Relaxed structures from a DFT study of Rh on Ti's site in TiN (Fm-3m)

They can include metastable forms and reference structures, such as a clean host or a free molecule. Learned potentials proposed many of the starting structures, and made any amorphous part.

A periodic cell (N64RhTi63), relaxed in PBEsol:
128
Lattice="0 8.4076 8.4076 8.4076 0 8.4076 8.4076 8.4076 0" pbc="T T T"
Rh -0.001 0 -0.001
N 2.098 2.101 2.099
N 4.202 4.205 2.104
N 6.305 6.309 2.099
Ti 8.404 6.296 2.112
N 8.405 8.409 2.128
Ti 10.517 8.41 2.114
N 4.202 2.106 4.203
N 2.102 4.205 4.203
Ti 4.201 4.206 4.204
N 6.301 4.205 4.203
Ti 8.406 4.206 4.204
N 4.202 6.305 4.203
Ti 6.31 6.314 4.199
N 8.405 6.311 4.199
Ti 10.501 6.314 4.199
N 6.307 8.409 4.199
N 10.503 8.409 4.199
Ti 12.608 8.409 4.204
Ti 6.31 10.504 4.199
N 8.405 10.507 4.199
Ti 10.501 10.504 4.199
Ti 8.406 8.409 4.272
Ti 6.294 0.002 6.293
N 6.305 2.101 6.307
Ti 8.404 2.114 6.294
N 4.202 4.205 6.303
Ti 6.312 4.202 6.311
N 8.405 4.201 6.309
Ti 10.499 4.202 6.311
N 2.098 6.309 6.307
Ti 4.199 6.315 6.313
N 6.303 6.307 6.305
Ti 8.405 6.291 6.289
N 10.508 6.307 6.305
Ti 12.613 6.315 6.313
N 4.198 8.409 6.309
Ti 6.288 8.409 6.288
N 8.406 8.409 6.318
Ti 10.523 8.409 6.287
N 12.613 8.409 6.309
Ti 4.199 10.503 6.313
N 6.303 10.511 6.305
Ti 8.405 10.527 6.29
N 10.508 10.511 6.305
Ti 12.613 10.504 6.313
Ti 6.312 12.616 6.311
N 8.405 12.617 6.309
Ti 10.499 12.616 6.312
N 8.405 2.13 8.407
Ti 10.519 2.115 8.408
Ti 4.201 4.205 8.406
N 6.307 4.201 8.407
N 10.503 4.201 8.407
Ti 12.608 4.206 8.406
Ti 8.406 4.274 8.406
Ti 2.112 6.296 8.408
N 4.198 6.311 8.407
Ti 6.286 6.291 8.408
N 8.406 6.32 8.407
Ti 10.525 6.29 8.408
N 12.613 6.311 8.407
Ti 14.699 6.296 8.408
N 2.126 8.409 8.407
Ti 4.269 8.409 8.406
N 6.316 8.409 8.407
Ti 8.406 8.409 8.406
N 10.495 8.409 8.407
Ti 12.541 8.409 8.406
N 14.685 8.409 8.407
N 4.198 10.507 8.407
Ti 6.287 10.527 8.408
N 8.406 10.499 8.407
Ti 10.524 10.528 8.408
N 12.613 10.507 8.407
Ti 14.699 10.522 8.408
Ti 8.406 12.545 8.406
N 6.307 12.617 8.407
N 10.503 12.617 8.407
N 8.405 14.688 8.407
Ti 8.404 2.114 10.52
Ti 6.311 4.202 10.503
N 8.405 4.201 10.505
Ti 10.5 4.202 10.503
Ti 4.199 6.315 10.501
N 6.303 6.307 10.509
Ti 8.405 6.291 10.525
N 10.508 6.307 10.509
Ti 12.614 6.315 10.501
N 4.198 8.409 10.505
Ti 6.288 8.409 10.526
N 8.406 8.409 10.496
Ti 10.523 8.409 10.527
N 12.613 8.409 10.505
Ti 14.701 8.409 10.521
Ti 4.199 10.503 10.501
N 6.303 10.511 10.509
Ti 8.404 10.527 10.525
N 10.508 10.511 10.509
Ti 12.614 10.504 10.501
N 14.713 10.509 10.507
Ti 6.311 12.616 10.503
N 8.405 12.617 10.505
Ti 10.5 12.616 10.503
N 12.609 12.613 10.511
N 10.505 14.717 10.507
Ti 8.406 8.409 12.543
Ti 8.406 4.206 12.612
Ti 6.31 6.314 12.613
N 8.405 6.311 12.615
Ti 10.501 6.314 12.613
N 6.307 8.409 12.615
N 10.503 8.409 12.615
Ti 12.608 8.409 12.612
Ti 6.31 10.504 12.613
N 8.405 10.507 12.615
Ti 10.501 10.504 12.613
N 12.609 10.513 12.611
N 10.509 12.613 12.611
Ti 12.608 12.613 12.612
N 14.709 12.613 12.611
N 12.609 14.713 12.611
Ti 8.404 6.296 14.702
N 8.405 8.409 14.687
Ti 10.518 8.409 14.7
N 10.505 10.509 14.715
N 12.609 12.613 14.711
N 14.713 14.717 14.715

A periodic cell (N64RhTi63), relaxed in r2SCAN:
128
Lattice="0 8.4638 8.4638 8.4638 0 8.4638 8.4638 8.4638 0" pbc="T T T"
Rh 0 0 0
Ti 2.125 2.125 0
Ti 4.232 4.232 0
Ti 6.338 6.338 0
Ti 2.125 0 2.125
Ti 0 2.125 2.125
N 2.116 2.116 2.116
N 4.232 4.232 2.116
N 6.348 6.348 2.116
Ti 8.464 6.338 2.125
Ti 6.338 8.464 2.125
N 8.464 8.464 2.144
Ti 4.232 0 4.232
N 4.232 2.116 4.232
Ti 0 4.232 4.232
N 2.116 4.232 4.232
Ti 4.232 4.232 4.232
N 6.348 4.232 4.232
Ti 8.464 4.232 4.232
N 4.232 6.348 4.232
Ti 6.353 6.353 4.229
N 8.464 6.352 4.228
Ti 10.574 6.353 4.229
Ti 4.232 8.464 4.232
N 6.352 8.464 4.228
N 10.575 8.464 4.228
Ti 6.353 10.574 4.229
N 8.464 10.575 4.228
Ti 10.574 10.574 4.229
Ti 8.464 8.464 4.303
Ti 6.338 0 6.338
N 6.348 2.116 6.348
Ti 8.464 2.125 6.338
N 4.232 4.232 6.348
Ti 0 6.338 6.338
N 2.116 6.348 6.348
N 6.347 6.347 6.347
Ti 8.464 6.333 6.333
N 10.581 6.347 6.347
Ti 2.125 8.464 6.338
Ti 6.333 8.464 6.333
Ti 10.594 8.464 6.333
N 6.347 10.581 6.347
Ti 8.464 10.594 6.333
N 10.581 10.581 6.347
Ti 6.353 4.229 6.353
N 8.464 4.228 6.352
Ti 10.574 4.229 6.353
Ti 4.229 6.353 6.353
Ti 12.699 6.353 6.353
N 4.228 8.464 6.352
N 8.464 8.464 6.359
N 12.7 8.464 6.352
Ti 4.229 10.574 6.353
Ti 12.699 10.574 6.353
Ti 6.353 12.699 6.353
N 8.464 12.7 6.352
Ti 10.574 12.699 6.353
Ti 6.338 2.125 8.464
N 8.464 2.144 8.464
Ti 4.232 4.232 8.464
N 6.352 4.228 8.464
N 10.575 4.228 8.464
Ti 8.464 4.303 8.464
Ti 2.125 6.338 8.464
Ti 6.333 6.333 8.464
Ti 10.594 6.333 8.464
N 4.228 6.352 8.464
N 8.464 6.359 8.464
N 12.7 6.352 8.464
N 2.144 8.464 8.464
Ti 4.303 8.464 8.464
N 6.359 8.464 8.464
Ti 8.464 8.464 8.464
N 10.569 8.464 8.464
Ti 12.624 8.464 8.464
N 14.784 8.464 8.464
N 4.228 10.575 8.464
Ti 6.333 10.594 8.464
N 8.464 10.569 8.464
Ti 10.594 10.594 8.464
N 12.7 10.575 8.464
Ti 8.464 12.624 8.464
N 6.352 12.7 8.464
N 10.575 12.7 8.464
N 8.464 14.784 8.464
Ti 6.353 4.229 10.574
N 8.464 4.228 10.575
Ti 10.574 4.229 10.574
N 6.347 6.347 10.581
Ti 8.464 6.333 10.594
N 10.581 6.347 10.581
Ti 4.229 6.353 10.574
Ti 12.699 6.353 10.574
N 4.228 8.464 10.575
Ti 6.333 8.464 10.594
N 8.464 8.464 10.569
Ti 10.594 8.464 10.594
N 12.7 8.464 10.575
Ti 4.229 10.574 10.574
N 6.347 10.581 10.581
Ti 8.464 10.594 10.594
N 10.581 10.581 10.581
Ti 12.699 10.574 10.574
N 14.812 10.58 10.58
Ti 6.353 12.699 10.574
N 8.464 12.7 10.575
Ti 10.574 12.699 10.574
N 12.696 12.696 10.579
N 10.58 14.812 10.58
Ti 8.464 8.464 12.624
Ti 6.353 6.353 12.699
N 8.464 6.352 12.7
Ti 10.574 6.353 12.699
N 6.352 8.464 12.7
N 10.575 8.464 12.7
Ti 6.353 10.574 12.699
N 8.464 10.575 12.7
Ti 10.574 10.574 12.699
N 12.696 10.579 12.696
N 10.579 12.696 12.696
Ti 12.696 12.696 12.696
N 14.812 12.696 12.696
N 12.696 14.812 12.696
N 8.464 8.464 14.784
N 10.58 10.58 14.812
N 12.696 12.696 14.812
N 14.812 14.812 14.812
